Relaxed structures: In0.6875Al0.125Ga0.1875As0.125P0.875/In0.6875Al0.3125As on In0.625Al0.375As(001)

Each layer is strained to the substrate's lattice, and an alloy is one quasirandom cell.

Bulk In0.6875Al0.125Ga0.1875As0.125P0.875, strained in its (001) plane (2 Al, 2 As, 3 Ga, 11 In and 14 P atoms), relaxed in r2SCAN+rVV10:
32
Lattice="8.3835 0 0 0 8.3835 0 0 0 11.1892" pbc="T T T"
Al 0.05 4.214 0.683
In 4.146 4.213 0.675
In 0.052 8.367 0.677
In 4.127 8.357 0.659
P 6.387 4.204 1.936
P 6.285 8.375 2.049
P 2 4.294 2.088
P 2.085 8.269 2.204
In 6.292 2.138 3.439
In 2.101 2.124 3.468
Ga 2.065 6.242 3.502
In 6.32 6.246 3.475
P 4.089 6.264 4.795
P 4.197 2.109 4.883
P 0.104 6.181 4.906
As 0.006 2.201 5.002
In 4.143 4.211 6.313
In 0.016 8.318 6.325
In 4.163 8.356 6.287
Ga 0.053 4.26 6.355
P 6.384 4.218 7.592
P 6.282 8.371 7.709
P 2.007 4.201 7.785
As 2.086 8.382 7.909
In 6.33 2.14 9.089
Al 2.062 2.181 9.145
Ga 2.063 6.208 9.141
In 6.317 6.254 9.102
P 4.091 2.117 10.411
P 4.094 6.265 10.385
P 0.111 2.207 10.533
P 0.094 6.182 10.505

A superlattice of the two layers (9 Al, 27 As, 4 Ga, 35 In and 21 P atoms), relaxed in r2SCAN:
96
Lattice="8.3835 0 0 0 8.3835 0 0 0 34.7196" pbc="T T T"
Al 0.023 4.215 0.682
In 4.164 4.218 0.684
In 0.021 8.358 0.722
In 4.166 8.342 0.776
P 6.389 4.201 1.975
P 1.994 4.299 2.071
P 2.07 8.259 2.231
P 6.305 8.368 2.156
In 2.094 2.129 3.47
In 6.295 2.149 3.492
Ga 2.056 6.234 3.52
In 6.322 6.226 3.532
P 4.077 6.257 4.819
P 4.181 2.111 4.901
P 0.111 6.171 4.936
As 0.019 2.204 5.026
In 4.134 4.208 6.331
In 0.02 8.316 6.339
In 4.155 8.356 6.302
Ga 0.058 4.257 6.371
P 6.386 4.217 7.588
P 6.283 8.371 7.717
P 2 4.198 7.793
As 2.081 8.381 7.93
In 6.336 2.148 9.086
Al 2.055 2.19 9.147
Ga 2.054 6.194 9.143
In 6.324 6.246 9.1
P 4.09 2.141 10.385
P 4.093 6.246 10.361
P 0.111 2.228 10.54
P 0.094 6.168 10.515
In 0.059 8.374 11.835
In 4.122 8.363 11.764
Al 0.051 4.217 11.908
In 4.146 4.216 11.865
P 6.262 8.379 13.141
P 6.372 4.207 13.156
P 2.02 4.301 13.308
P 2.113 8.282 13.32
In 2.133 2.092 14.64
In 6.247 2.085 14.585
In 6.285 6.309 14.621
Ga 2.098 6.303 14.66
P 0.096 6.315 15.979
P 4.096 6.38 16.022
P 4.202 2.001 16.113
As 8.369 2.082 16.085
In 4.171 4.213 17.425
Al 4.169 8.364 17.408
In 0.02 4.27 17.482
In 0.022 8.32 17.55
As 6.142 8.359 18.898
As 2.114 4.198 19.011
As 6.271 4.208 18.958
As 2.244 8.375 18.954
In 2.141 2.088 20.532
In 6.243 2.086 20.478
In 2.159 6.293 20.544
In 6.231 6.292 20.495
As 8.369 2.085 22.011
As 8.364 6.298 21.984
As 4.208 2.198 22.14
As 4.221 6.185 22.141
Al 4.216 4.202 23.576
In 8.355 4.208 23.559
In 4.219 8.377 23.565
In 8.352 8.368 23.555
As 2.203 4.291 24.987
As 6.175 4.19 25.086
As 2.093 8.284 25.054
As 6.287 0.002 25.154
In 2.138 2.104 26.449
Al 2.135 6.282 26.445
Al 6.25 2.099 26.452
Al 6.253 6.284 26.45
As 0.001 6.262 27.711
As 8.283 2.118 27.796
As 4.298 1.993 27.94
As 4.197 6.388 27.854
In 4.217 4.209 29.343
In 8.359 4.21 29.334
In 8.364 8.363 29.288
Al 4.217 8.365 29.363
As 2.169 0.003 30.75
As 2.092 4.182 30.841
As 6.22 8.375 30.81
As 6.292 4.19 30.906
In 2.086 6.304 32.346
In 2.091 2.073 32.371
In 6.3 2.072 32.429
In 6.306 6.304 32.402
As 4.169 2.06 33.943
As 4.181 6.312 33.88
As 0.031 2.173 33.996
As 0.019 6.206 33.951
